Relaxed structures: P21/c ZrO2(110) on I4/mmm Ba2HfS4(101)

2 cells of ZrO2(110) on 2 of Ba2HfS4(101), with [1-11] along [11-1]; the film is strained by +4.4% and +0.4% in the plane and −1.3% along its normal. The learned potential PET-MAD placed the film on the substrate, for up to three pairs of terminations. DFT then relaxed up to 6 Å on each side of the interface, with the rest of the substrate held and the rest of the film rigid, and the same atoms of each slab alone.

The interface (20 Ba, 10 Hf, 80 O, 40 S and 40 Zr atoms), relaxed in r2SCAN+rVV10:
190
Lattice="-2.4611 8.2445 0 -9.8442 0 0 0 0 53.76" pbc="T T F"
Ba -7.384 4.72 6.854
S -9.624 6.881 7.079
S -5.144 6.886 7.089
Ba -9.836 0.332 8.16
Ba -4.927 0.471 8.373
S -9.555 3.414 8.674
S -5.214 3.465 8.705
Hf -9.867 5.866 9.33
Hf -4.906 5.888 9.339
S -2.463 5.715 9.391
S -7.388 5.948 9.702
S -7.494 0.061 10.326
S -2.351 0.103 10.322
Ba -7.412 3.066 11.229
Ba -2.439 3.055 11.267
S -9.89 5.142 11.802
S -4.875 5.158 11.808
Ba -7.383 7.278 12.501
Ba -2.461 7.278 12.501
S -9.844 1.968 13.418
S -4.922 1.968 13.418
Hf -9.844 4.408 14.182
S -7.383 4.408 14.182
Hf -4.922 4.408 14.182
S -2.461 4.408 14.182
S -9.844 6.848 14.945
S -4.922 6.848 14.945
Ba -7.383 1.537 15.862
Ba -2.461 1.537 15.862
S -9.844 3.673 16.53
S -4.922 3.673 16.53
Ba -7.383 5.809 17.198
Ba -2.461 5.809 17.198
S -9.844 0.499 18.116
S -4.922 0.499 18.116
Hf -9.844 2.939 18.879
S -7.383 2.939 18.879
Hf -4.922 2.939 18.879
S -2.461 2.939 18.879
S -9.844 5.379 19.642
S -4.922 5.379 19.642
Ba -7.383 0.068 20.56
Ba -2.461 0.068 20.56
S -9.844 2.204 21.228
S -4.922 2.204 21.228
Ba -7.383 4.34 21.896
Ba -2.461 4.34 21.896
S -7.383 7.274 22.814
S -2.461 7.274 22.814
Hf -9.844 1.469 23.577
S -7.383 1.469 23.577
Hf -4.922 1.469 23.577
S -2.461 1.469 23.577
S -9.861 3.936 24.306
S -4.899 3.927 24.43
Ba -4.931 6.962 24.921
Ba -9.862 6.903 25.335
S -4.782 0.489 25.852
S -10.002 0.635 25.887
Ba -7.487 3.027 26.436
Ba -2.324 2.873 26.603
S -7.343 0.396 27.842
S -7.716 5.758 28.083
S -1.954 6.099 28.091
S -2.461 0.154 28.403
Hf -9.656 0.43 28.423
S -4.905 2.453 28.46
Hf -7.553 8.201 28.549
S -9.784 2.892 28.634
Ba -4.769 5.326 28.58
O -9.695 0.1 30.41
O -5.52 0.041 30.469
O -7.636 2.286 30.622
O -6 4.273 30.626
O -2.143 4.174 30.679
Zr -8.132 4.38 30.693
O -4.107 6.429 30.694
O -9.642 5.852 30.945
Zr -1.852 6.123 30.876
Zr -1.993 0.332 30.986
Zr -5.537 2.253 30.979
O -3.467 1.715 31.166
O -7.256 5.875 31.972
Zr -8.766 1.413 32.133
O -0.997 1.726 32.073
Zr -5.186 5.512 32.225
Zr -8.693 7.29 32.326
Zr -2.522 3.234 32.364
O -8.787 3.561 32.435
O -10.839 7.541 32.504
O -6.468 1.259 32.643
O -4.689 3.421 32.622
O -5.193 7.642 32.558
O -2.832 5.476 32.728
O -9.331 5.904 34.046
O -3.195 1.754 34.132
O -1.329 3.837 34.055
O -7.522 7.939 34.052
O -8.993 1.677 34.21
Zr -5.325 1.993 34.324
O -5.358 5.791 34.259
Zr -11.485 6.139 34.314
Zr -8.886 3.807 34.491
Zr -5.205 7.945 34.565
O -6.844 3.416 34.661
O -3.158 7.549 34.693
O -4.366 3.492 35.551
O -10.519 7.615 35.551
Zr -2.355 3.053 35.776
Zr -8.507 7.175 35.776
Zr -9.574 0.744 35.977
Zr -5.882 4.866 35.977
O -5.798 1.072 36.066
O -2.107 5.195 36.066
O -1.898 0.985 36.194
O -8.051 5.107 36.194
O -9.873 3.017 36.251
O -6.181 7.139 36.251
O -8.346 1.404 37.619
O -4.655 5.526 37.619
O -6.479 3.438 37.674
O -2.787 7.56 37.674
O -2.577 3.352 37.804
O -8.73 7.474 37.804
Zr -8.646 3.68 37.893
Zr -4.955 7.802 37.893
Zr -6.022 1.369 38.094
Zr -2.33 5.492 38.094
O -4.008 0.931 38.321
O -10.161 5.053 38.321
O -1.499 1.042 39.141
O -7.652 5.164 39.141
Zr -9.332 0.602 39.366
Zr -5.64 4.725 39.366
Zr -3.015 2.416 39.567
Zr -9.168 6.538 39.567
O -9.084 2.744 39.656
O -5.392 6.866 39.656
O -7.006 0.566 39.841
O -5.184 2.656 39.784
O -3.314 4.688 39.841
O -11.336 6.779 39.784
O -1.787 3.075 41.209
O -7.94 7.197 41.209
O -3.612 0.987 41.264
O -9.764 5.109 41.264
O -9.554 0.901 41.394
O -5.862 5.024 41.394
Zr -5.779 1.229 41.483
Zr -2.088 5.351 41.483
Zr -9.307 3.041 41.684
Zr -5.616 7.163 41.684
O -7.293 2.602 41.911
O -3.602 6.725 41.911
O -4.81 2.677 42.751
O -10.962 6.8 42.751
Zr -2.777 2.293 42.91
Zr -8.93 6.416 42.91
Zr -6.352 4.086 43.109
Zr -2.661 8.208 43.109
O -6.296 0.305 43.246
O -2.604 4.427 43.246
O -2.314 0.237 43.34
O -8.466 4.359 43.34
O -10.274 2.238 43.43
O -6.582 6.36 43.43
O -8.793 0.543 44.746
O -5.101 4.665 44.746
O -7.031 2.69 44.883
O -3.339 6.813 44.883
O -2.853 2.553 44.956
O -9.006 6.675 44.956
Zr -9.155 2.846 45.193
Zr -5.463 6.968 45.193
O -4.462 0.217 45.403
Zr -6.535 0.593 45.359
O -10.614 4.34 45.403
Zr -2.844 4.716 45.359
Zr -6.066 3.945 46.413
Zr -12.218 8.067 46.413
Zr -3.578 1.673 46.528
Zr -9.731 5.795 46.528
O -2.073 0.2 46.6
O -8.226 4.322 46.6
O -9.686 1.813 46.782
O -5.995 5.935 46.782
O -5.634 1.889 46.87
O -3.882 3.753 46.915
O -1.943 6.012 46.87
O -10.035 7.875 46.915

The slab of I4/mmm Ba2HfS4(101) alone (20 Ba, 10 Hf and 40 S atoms), relaxed in r2SCAN+rVV10:
70
Lattice="-2.4611 8.2445 0 -9.8442 0 0 0 0 35.84" pbc="T T F"
Ba -7.384 4.72 6.631
S -9.624 6.881 6.856
S -5.144 6.886 6.866
Ba -9.836 0.332 7.937
Ba -4.927 0.471 8.151
S -9.555 3.414 8.451
S -5.214 3.465 8.482
Hf -9.867 5.866 9.107
Hf -4.906 5.888 9.117
S -2.463 5.715 9.168
S -7.388 5.948 9.479
S -7.494 0.061 10.103
S -2.351 0.103 10.099
Ba -7.412 3.066 11.006
Ba -2.439 3.055 11.044
S -9.89 5.142 11.579
S -4.875 5.158 11.586
Ba -7.383 7.278 12.278
Ba -2.461 7.278 12.278
S -9.844 1.968 13.196
S -4.922 1.968 13.196
Hf -9.844 4.408 13.959
S -7.383 4.408 13.959
Hf -4.922 4.408 13.959
S -2.461 4.408 13.959
S -9.844 6.848 14.722
S -4.922 6.848 14.722
Ba -7.383 1.537 15.64
Ba -2.461 1.537 15.64
S -9.844 3.673 16.308
S -4.922 3.673 16.308
Ba -7.383 5.809 16.976
Ba -2.461 5.809 16.976
S -9.844 0.499 17.893
S -4.922 0.499 17.893
Hf -9.844 2.939 18.657
S -7.383 2.939 18.657
Hf -4.922 2.939 18.657
S -2.461 2.939 18.657
S -9.844 5.379 19.42
S -4.922 5.379 19.42
Ba -7.383 0.068 20.337
Ba -2.461 0.068 20.337
S -9.844 2.204 21.005
S -4.922 2.204 21.005
Ba -7.383 4.34 21.673
Ba -2.461 4.34 21.673
S -7.383 7.274 22.591
S -2.461 7.274 22.591
Hf -9.844 1.469 23.354
S -7.383 1.469 23.354
Hf -4.922 1.469 23.354
S -2.461 1.469 23.354
S -9.845 3.91 24.138
S -4.921 3.895 24.093
Ba -4.911 6.821 24.978
Ba -9.867 6.814 25.163
S -9.904 0.647 25.685
S -4.853 0.67 25.697
Ba -7.419 2.898 26.422
Ba -2.412 2.938 26.446
S -7.149 5.912 27.296
S -2.686 5.93 27.283
Hf -4.924 0.107 27.989
Hf -9.842 0.213 28.023
S -9.836 8.085 28.264
S -9.795 2.533 28.483
S -4.974 2.5 28.522
S -2.476 0.1 28.733
Ba -4.894 5.349 29.229

The strained slab of P21/c ZrO2(110) alone (80 O and 40 Zr atoms), relaxed in r2SCAN+rVV10:
120
Lattice="-2.4611 8.2445 0 -9.8442 0 0 0 0 30.24" pbc="T T F"
O -7.762 2.346 6.944
O -4.07 6.468 6.944
O -9.7 0.095 6.985
O -6.008 4.217 6.985
O -5.641 0.16 7.086
O -1.95 4.282 7.086
O -3.417 1.78 7.248
O -9.57 5.902 7.248
Zr -1.924 0.31 7.322
Zr -8.077 4.432 7.322
Zr -5.586 2.154 7.434
Zr -1.895 6.276 7.434
Zr -8.806 1.379 8.494
O -1.045 1.744 8.464
Zr -5.114 5.501 8.494
O -7.197 5.867 8.464
Zr -2.494 3.246 8.662
Zr -8.647 7.369 8.662
O -8.813 3.543 8.89
O -5.121 7.665 8.89
O -4.632 3.388 8.963
O -10.785 7.511 8.963
O -6.557 1.416 9.104
O -2.865 5.538 9.104
O -1.377 3.857 10.42
O -7.529 7.979 10.42
O -3.189 1.736 10.51
O -9.341 5.858 10.51
O -9.048 1.66 10.602
O -5.356 5.782 10.602
Zr -5.306 2.008 10.739
Zr -11.459 6.131 10.739
Zr -8.88 3.802 10.934
Zr -5.189 7.924 10.934
O -6.846 3.414 11.091
O -3.155 7.536 11.091
O -4.361 3.492 11.941
O -10.514 7.614 11.941
Zr -2.35 3.053 12.166
Zr -8.502 7.175 12.166
Zr -9.569 0.744 12.367
Zr -5.877 4.866 12.367
O -5.793 1.072 12.455
O -2.102 5.194 12.455
O -1.894 0.985 12.584
O -9.868 3.016 12.641
O -8.046 5.107 12.584
O -6.176 7.139 12.641
O -8.341 1.403 14.009
O -4.65 5.526 14.009
O -6.474 3.438 14.063
O -2.783 7.56 14.063
O -2.572 3.352 14.194
O -8.725 7.474 14.194
Zr -8.642 3.68 14.283
Zr -4.95 7.802 14.283
Zr -6.017 1.369 14.484
Zr -2.326 5.492 14.484
O -4.003 0.931 14.711
O -10.156 5.053 14.711
O -1.494 1.041 15.531
O -7.647 5.164 15.531
Zr -9.327 0.602 15.756
Zr -5.635 4.724 15.756
Zr -3.01 2.415 15.957
O -9.079 2.744 16.046
Zr -9.163 6.538 15.957
O -5.387 6.866 16.046
O -7.001 0.566 16.231
O -5.179 2.656 16.174
O -3.309 4.688 16.231
O -11.332 6.778 16.174
O -1.782 3.075 17.599
O -7.935 7.197 17.599
O -3.607 0.987 17.654
O -9.759 5.109 17.654
O -9.549 0.901 17.784
O -5.858 5.023 17.784
Zr -5.774 1.229 17.873
Zr -2.083 5.351 17.873
Zr -9.303 3.041 18.074
Zr -5.611 7.163 18.074
O -7.288 2.602 18.301
O -3.597 6.724 18.301
O -4.805 2.677 19.141
O -10.958 6.799 19.141
Zr -2.772 2.293 19.3
Zr -8.925 6.416 19.3
Zr -6.347 4.086 19.499
Zr -2.656 8.208 19.499
O -6.291 0.305 19.636
O -2.599 4.427 19.636
O -2.309 0.237 19.73
O -8.461 4.359 19.73
O -10.269 2.237 19.82
O -6.577 6.36 19.82
O -8.788 0.543 21.136
O -5.097 4.665 21.136
O -2.848 2.553 21.345
O -7.026 2.69 21.273
O -9.001 6.675 21.345
O -3.334 6.812 21.273
Zr -9.15 2.845 21.582
Zr -5.459 6.968 21.582
Zr -6.53 0.593 21.749
Zr -2.839 4.715 21.749
O -4.457 0.217 21.793
O -10.609 4.339 21.793
Zr -6.061 3.945 22.802
Zr -12.213 8.067 22.802
Zr -3.573 1.673 22.918
Zr -9.726 5.795 22.918
O -2.069 0.2 22.99
O -8.221 4.322 22.99
O -9.682 1.812 23.172
O -5.99 5.935 23.172
O -5.63 1.889 23.26
O -3.877 3.752 23.304
O -1.938 6.011 23.26
O -10.03 7.875 23.304

The interface (20 Ba, 10 Hf, 80 O, 40 S and 40 Zr atoms), relaxed in r2SCAN+rVV10:
190
Lattice="-2.4611 8.2445 0 -9.8442 0 0 0 0 53.76" pbc="T T F"
Ba -4.956 1.988 6.503
S -7.372 7.232 6.987
S -9.909 4.82 7.228
S -4.841 4.859 7.155
S -2.464 7.535 7.424
Hf -9.861 7.146 7.66
Hf -4.916 7.251 7.691
S -7.16 1.43 8.42
S -2.686 1.445 8.398
Ba -7.435 4.431 9.237
Ba -2.422 4.457 9.287
S -9.793 6.716 10.006
S -4.983 6.688 9.99
Ba -9.826 0.535 10.543
Ba -4.935 0.519 10.71
S -9.844 3.437 11.576
S -4.922 3.437 11.576
Hf -9.844 5.877 12.339
S -7.383 5.877 12.339
Hf -4.922 5.877 12.339
S -2.461 5.877 12.339
S -7.383 0.073 13.103
S -2.461 0.073 13.103
Ba -7.383 3.007 14.02
Ba -2.461 3.007 14.02
S -9.844 5.143 14.688
S -4.922 5.143 14.688
Ba -7.383 7.278 15.356
Ba -2.461 7.278 15.356
S -9.844 1.968 16.274
S -4.922 1.968 16.274
Hf -9.844 4.408 17.037
S -7.383 4.408 17.037
Hf -4.922 4.408 17.037
S -2.461 4.408 17.037
S -9.844 6.848 17.8
S -4.922 6.848 17.8
Ba -7.383 1.537 18.718
Ba -2.461 1.537 18.718
S -9.844 3.673 19.386
S -4.922 3.673 19.386
Ba -7.383 5.809 20.054
Ba -2.461 5.809 20.054
S -9.844 0.499 20.972
S -4.922 0.499 20.972
Hf -9.844 2.939 21.735
S -7.383 2.939 21.735
Hf -4.922 2.939 21.735
S -2.461 2.939 21.735
S -9.844 5.379 22.498
S -4.922 5.379 22.498
Ba -7.383 0.068 23.416
Ba -2.461 0.068 23.416
S -9.746 2.235 24.142
S -5.004 2.185 24.078
Ba -7.416 4.315 24.72
Ba -2.388 4.354 24.686
S -2.388 7.335 25.548
S -7.501 7.29 25.575
S -2.448 1.491 26.19
Hf -4.945 1.49 26.455
Hf -9.829 1.487 26.56
S -7.388 1.589 26.705
S -4.819 3.919 27.064
S -10.003 3.953 27.303
Ba -4.952 6.855 27.423
Ba -9.756 7.139 28.236
S -4.53 0.499 28.701
S -0.273 0.282 28.822
Ba -2.542 2.897 29.043
O -2.741 5.033 30.814
O -6.564 0.913 30.904
O -4.691 2.808 30.945
O -10.743 6.855 30.885
O -10.678 2.854 31.056
O -6.826 6.864 31.085
Zr -3.013 7.202 31.133
Zr -6.778 2.985 31.244
O -8.331 4.424 31.248
O -2.193 0.347 31.325
Zr -4.301 0.637 31.314
Zr -10.411 4.839 31.457
O -9.572 0.332 32.355
O -5.92 4.423 32.429
Zr -3.842 4.117 32.479
Zr -9.96 8.216 32.492
Zr -1.266 1.786 32.693
Zr -7.371 5.909 32.693
O -3.772 6.256 32.788
O -7.486 2.137 32.862
O -3.378 1.993 32.952
O -9.513 6.083 32.977
O -1.591 4.124 33.103
O -7.76 8.213 33.056
O -9.923 2.437 34.382
O -6.223 6.572 34.383
O -1.888 0.341 34.451
O -8.044 4.452 34.477
O -7.765 0.261 34.574
O -4.082 4.387 34.557
Zr -4.03 0.61 34.677
Zr -10.176 4.728 34.714
Zr -3.891 6.518 34.848
Zr -7.585 2.4 34.898
O -5.554 2.002 35.063
O -1.864 6.13 35.059
O -3.066 2.088 35.905
O -9.218 6.21 35.905
Zr -1.054 1.649 36.13
Zr -7.207 5.771 36.13
Zr -4.582 3.462 36.332
Zr -10.735 7.585 36.332
O -10.65 3.791 36.42
O -6.959 7.913 36.42
O -6.751 3.703 36.549
O -3.059 7.825 36.549
O -8.572 1.613 36.606
O -4.881 5.735 36.606
O -7.046 -0.001 37.974
O -5.178 2.034 38.028
O -3.354 4.122 37.974
O -11.331 6.156 38.028
O -1.277 1.948 38.159
Zr -7.346 2.276 38.248
O -7.429 6.07 38.159
Zr -3.655 6.398 38.248
Zr -10.874 4.088 38.448
Zr -7.183 8.21 38.448
O -8.86 3.649 38.675
O -5.169 7.771 38.675
O -6.351 3.76 39.495
O -2.66 7.882 39.495
Zr -4.34 3.321 39.721
Zr -10.492 7.443 39.721
Zr -1.715 1.012 39.922
Zr -7.867 5.134 39.922
O -7.783 1.34 40.01
O -4.092 5.462 40.01
O -3.884 1.252 40.139
O -10.036 5.375 40.139
O -2.014 3.284 40.196
O -8.166 7.406 40.196
O -10.331 1.671 41.564
O -8.464 3.705 41.618
O -6.64 5.793 41.564
O -4.772 7.827 41.618
O -4.562 3.619 41.749
O -10.715 7.742 41.749
Zr -10.631 3.947 41.838
Zr -6.94 8.07 41.838
Zr -8.007 1.637 42.038
Zr -4.316 5.759 42.038
O -5.993 1.198 42.266
O -2.301 5.321 42.266
O -3.51 1.273 43.105
O -9.662 5.395 43.105
Zr -1.476 0.889 43.264
Zr -7.629 5.012 43.264
Zr -5.052 2.682 43.464
Zr -11.204 6.804 43.464
O -1.304 3.023 43.601
O -7.456 7.146 43.601
O -7.166 2.955 43.695
O -3.474 7.077 43.695
O -8.973 0.834 43.785
O -5.282 4.956 43.785
O -3.801 3.261 45.101
O -9.954 7.383 45.101
O -5.73 1.286 45.238
O -2.039 5.409 45.238
O -1.553 1.149 45.31
O -7.705 5.271 45.31
Zr -7.855 1.442 45.547
Zr -4.163 5.564 45.547
Zr -1.543 3.312 45.713
Zr -7.696 7.434 45.713
O -9.314 2.936 45.758
O -5.622 7.058 45.758
Zr -4.765 2.541 46.767
Zr -10.918 6.663 46.767
Zr -2.278 0.269 46.883
Zr -8.43 4.391 46.883
O -6.926 2.918 46.955
O -3.234 7.041 46.955
O -8.386 0.409 47.137
O -4.694 4.531 47.137
O -4.334 0.485 47.225
O -10.487 4.608 47.225
O -2.582 2.348 47.269
O -8.734 6.471 47.269

The slab of I4/mmm Ba2HfS4(101) alone (20 Ba, 10 Hf and 40 S atoms), relaxed in r2SCAN+rVV10:
70
Lattice="-2.4611 8.2445 0 -9.8442 0 0 0 0 35.84" pbc="T T F"
Ba -4.956 1.988 6.641
S -7.372 7.232 7.126
S -4.841 4.859 7.293
S -9.909 4.82 7.367
S -2.464 7.535 7.562
Hf -9.861 7.146 7.798
Hf -4.916 7.251 7.83
S -2.686 1.445 8.537
S -7.16 1.43 8.559
Ba -7.435 4.431 9.376
Ba -2.422 4.457 9.425
S -9.793 6.716 10.145
S -4.983 6.688 10.128
Ba -9.826 0.535 10.681
Ba -4.935 0.519 10.849
S -9.844 3.437 11.715
S -4.922 3.437 11.715
Hf -9.844 5.877 12.478
S -7.383 5.877 12.478
Hf -4.922 5.877 12.478
S -2.461 5.877 12.478
S -7.383 0.073 13.241
S -2.461 0.073 13.241
Ba -7.383 3.007 14.159
Ba -2.461 3.007 14.159
S -9.844 5.143 14.827
S -4.922 5.143 14.827
Ba -7.383 7.278 15.495
Ba -2.461 7.278 15.495
S -9.844 1.968 16.413
S -4.922 1.968 16.413
Hf -9.844 4.408 17.176
S -7.383 4.408 17.176
Hf -4.922 4.408 17.176
S -2.461 4.408 17.176
S -9.844 6.848 17.939
S -4.922 6.848 17.939
Ba -7.383 1.537 18.857
Ba -2.461 1.537 18.857
S -9.844 3.673 19.524
S -4.922 3.673 19.524
Ba -7.383 5.809 20.193
Ba -2.461 5.809 20.193
S -9.844 0.499 21.11
S -4.922 0.499 21.11
Hf -9.844 2.939 21.873
S -7.383 2.939 21.873
Hf -4.922 2.939 21.873
S -2.461 2.939 21.873
S -9.844 5.379 22.637
S -4.922 5.379 22.637
Ba -7.383 0.068 23.554
Ba -2.461 0.068 23.554
S -9.8 2.214 24.258
S -4.967 2.198 24.252
Ba -7.409 4.302 24.776
Ba -2.432 4.297 24.83
S -7.487 7.254 25.73
S -2.354 7.297 25.722
S -2.458 1.402 26.375
Hf -9.826 1.49 26.723
Hf -4.941 1.464 26.71
S -7.383 1.647 26.699
S -10.127 3.936 27.394
S -4.628 3.884 27.361
Ba -4.92 6.875 27.695
Ba -9.854 7.019 27.898
S -4.705 0.47 28.966
S -0.22 0.468 28.976
Ba -2.465 2.642 29.206

The interface (20 Ba, 10 Hf, 80 O, 40 S and 40 Zr atoms), relaxed in r2SCAN+rVV10:
190
Lattice="-2.4611 8.2445 0 -9.8442 0 0 0 0 56" pbc="T T F"
S -9.808 6.858 7.353
Ba -9.574 0.408 8.477
Ba -5.177 0.457 8.541
S -9.769 3.296 9.236
S -4.96 3.36 9.348
Hf -9.829 5.724 9.482
S -2.48 5.816 9.678
S -7.349 5.892 9.734
S -2.428 0.065 9.933
Hf -4.918 5.734 9.893
S -7.398 0.04 10.671
Ba -2.378 2.992 11.377
Ba -7.433 3.048 11.497
S -9.856 5.172 12.085
S -4.911 5.452 12.215
Ba -7.537 7.255 12.815
Ba -2.309 7.256 12.811
S -9.844 1.968 13.696
S -4.922 1.968 13.696
Hf -9.844 4.408 14.459
S -7.383 4.408 14.459
Hf -4.922 4.408 14.459
S -2.461 4.408 14.459
S -9.844 6.848 15.223
S -4.922 6.848 15.223
Ba -7.383 1.537 16.14
Ba -2.461 1.537 16.14
S -9.844 3.673 16.808
S -4.922 3.673 16.808
Ba -7.383 5.809 17.476
Ba -2.461 5.809 17.476
S -9.844 0.499 18.394
S -4.922 0.499 18.394
Hf -9.844 2.939 19.157
S -7.383 2.939 19.157
Hf -4.922 2.939 19.157
S -2.461 2.939 19.157
S -9.844 5.379 19.92
S -4.922 5.379 19.92
Ba -7.383 0.068 20.838
Ba -2.461 0.068 20.838
S -9.844 2.204 21.506
S -4.922 2.204 21.506
Ba -7.383 4.34 22.174
Ba -2.461 4.34 22.174
S -7.383 7.274 23.092
S -2.461 7.274 23.092
Hf -9.844 1.469 23.855
S -7.383 1.469 23.855
Hf -4.922 1.469 23.855
S -2.461 1.469 23.855
S -9.844 3.909 24.618
S -4.922 3.909 24.618
Ba -9.802 6.837 25.548
Ba -5.008 6.87 25.468
S -4.963 0.671 26.16
S -9.784 0.813 26.285
Ba -7.294 2.844 26.818
Ba -2.506 2.846 26.893
S -7.414 5.822 27.378
S -2.39 5.879 27.984
S -4.89 8.191 28.524
Hf -9.853 0.155 28.562
Hf -7.386 8.21 28.583
S -7.424 0.074 28.85
S -4.863 2.38 28.962
Ba -5.007 5.215 29.592
S -10.007 2.388 29.667
Ba -10.012 5.433 30.165
S -7.304 6.763 30.532
O -3.9 6.456 32.234
O -9.353 0.429 32.26
O -7.607 2.339 32.322
O -5.607 4.58 32.284
O -9.813 6.582 32.402
O -3.522 2.435 32.506
Zr -9.68 2.517 32.477
O -1.323 4.145 32.482
Zr -5.988 6.753 32.692
Zr -7.154 0.356 32.814
Zr -3.485 4.407 32.85
O -7.553 8.212 32.954
O -8.81 4.067 33.635
Zr -6.757 3.67 33.847
Zr -3.01 7.801 33.825
O -5.05 8.2 33.771
Zr -10.246 5.508 34.041
Zr -4.106 1.433 34.096
O -10.356 1.728 34.178
O -6.706 5.802 34.245
O -2.542 5.681 34.322
O -6.29 1.643 34.395
O -4.466 3.697 34.519
O -10.595 7.825 34.464
O -2.925 2.032 35.8
O -10.906 4.048 35.824
O -9.109 6.146 35.767
O -7.005 3.963 35.947
O -3.251 8.086 35.943
O -7.224 8.17 35.878
Zr -6.895 0.195 36.091
Zr -3.197 4.312 36.11
Zr -0.614 1.967 36.247
Zr -6.779 6.1 36.282
O -8.437 1.578 36.462
O -4.743 5.707 36.456
O -5.941 1.673 37.297
O -2.249 5.795 37.297
Zr -3.929 1.233 37.522
Zr -10.082 5.356 37.522
Zr -7.457 3.046 37.723
Zr -3.765 7.169 37.723
O -3.681 3.375 37.812
O -9.834 7.497 37.812
O -9.626 3.287 37.941
O -5.934 7.41 37.941
O -1.603 1.197 37.998
O -7.756 5.319 37.998
O -8.053 1.618 39.42
O -6.229 3.706 39.366
O -4.362 5.74 39.42
O -2.537 7.828 39.366
O -4.151 1.532 39.55
Zr -10.221 1.86 39.64
O -10.304 5.654 39.55
Zr -6.529 5.982 39.64
Zr -3.905 3.672 39.84
Zr -10.057 7.794 39.84
O -1.891 3.233 40.067
O -8.043 7.356 40.067
O -9.226 3.344 40.887
O -5.534 7.466 40.887
Zr -7.214 2.905 41.112
Zr -3.523 7.027 41.112
Zr -4.589 0.596 41.313
Zr -10.742 4.718 41.313
O -0.814 0.924 41.402
O -6.966 5.046 41.402
O -6.758 0.837 41.531
O -3.067 4.959 41.531
O -4.888 2.868 41.588
O -11.041 6.991 41.588
O -3.362 1.255 42.956
O -1.494 3.289 43.01
O -9.514 5.378 42.956
O -7.647 7.412 43.01
O -7.437 3.204 43.141
O -3.745 7.326 43.141
Zr -3.662 3.532 43.23
Zr -9.815 7.654 43.23
Zr -1.038 1.221 43.43
Zr -7.19 5.343 43.43
O -8.868 0.782 43.657
O -5.176 4.905 43.657
O -6.384 0.858 44.497
O -2.693 4.98 44.497
Zr -4.351 0.474 44.656
Zr -10.504 4.596 44.656
Zr -7.926 2.266 44.856
Zr -4.235 6.388 44.856
O -4.178 2.607 44.993
O -10.331 6.73 44.993
O -10.04 2.539 45.087
O -6.349 6.662 45.087
O -2.004 0.418 45.177
O -8.156 4.54 45.177
O -6.676 2.845 46.493
O -2.984 6.968 46.493
O -8.605 0.871 46.63
O -4.913 4.993 46.63
O -4.428 0.733 46.702
O -10.58 4.856 46.702
Zr -0.885 1.026 46.939
Zr -7.038 5.148 46.939
O -2.344 2.52 47.15
Zr -4.418 2.896 47.105
O -8.497 6.642 47.15
Zr -10.57 7.018 47.105
Zr -7.64 2.125 48.159
Zr -3.948 6.247 48.159
O -9.8 2.503 48.347
Zr -1.461 3.975 48.274
O -6.109 6.625 48.347
Zr -7.614 8.098 48.274
O -7.569 4.115 48.529
O -3.878 8.238 48.529
O -7.209 0.07 48.617
O -3.517 4.192 48.617
O -5.456 1.933 48.661
O -11.609 6.055 48.661

The slab of I4/mmm Ba2HfS4(101) alone (20 Ba, 10 Hf and 40 S atoms), relaxed in r2SCAN+rVV10:
70
Lattice="-2.4611 8.2445 0 -9.8442 0 0 0 0 38.4" pbc="T T F"
S -9.808 6.858 7.396
Ba -9.574 0.408 8.521
Ba -5.177 0.457 8.585
S -9.769 3.296 9.28
S -4.96 3.36 9.392
Hf -9.829 5.724 9.526
S -2.48 5.816 9.722
S -7.349 5.892 9.778
Hf -4.918 5.734 9.937
S -2.428 0.065 9.977
S -7.398 0.04 10.715
Ba -2.378 2.992 11.421
Ba -7.433 3.048 11.541
S -9.856 5.172 12.129
S -4.911 5.452 12.259
Ba -7.537 7.255 12.859
Ba -2.309 7.256 12.854
S -9.844 1.968 13.74
S -4.922 1.968 13.74
Hf -9.844 4.408 14.503
S -7.383 4.408 14.503
Hf -4.922 4.408 14.503
S -2.461 4.408 14.503
S -9.844 6.848 15.266
S -4.922 6.848 15.266
Ba -7.383 1.537 16.184
Ba -2.461 1.537 16.184
S -9.844 3.673 16.852
S -4.922 3.673 16.852
Ba -7.383 5.809 17.52
Ba -2.461 5.809 17.52
S -9.844 0.499 18.438
S -4.922 0.499 18.438
Hf -9.844 2.939 19.201
S -7.383 2.939 19.201
Hf -4.922 2.939 19.201
S -2.461 2.939 19.201
S -9.844 5.379 19.964
S -4.922 5.379 19.964
Ba -7.383 0.068 20.882
Ba -2.461 0.068 20.882
S -9.844 2.204 21.55
S -4.922 2.204 21.55
Ba -7.383 4.34 22.218
Ba -2.461 4.34 22.218
S -7.383 7.274 23.135
S -2.461 7.274 23.135
Hf -9.844 1.469 23.898
S -7.383 1.469 23.898
Hf -4.922 1.469 23.898
S -2.461 1.469 23.898
S -9.844 3.909 24.662
S -4.922 3.909 24.662
Ba -9.693 6.878 25.536
Ba -5.075 6.874 25.544
S -9.864 0.466 26.151
S -4.909 0.712 26.27
Ba -7.328 2.838 26.876
Ba -2.555 2.888 27
S -7.37 5.837 27.701
S -2.498 5.82 28.426
Hf -9.854 0.155 28.468
S -9.884 8.232 28.607
S -2.445 0.065 28.683
Hf -4.943 0.148 28.884
S -9.806 2.519 29.038
S -4.997 2.579 29.147
Ba -9.614 5.43 29.84
Ba -5.183 5.47 29.909
S -7.43 7.276 31.011
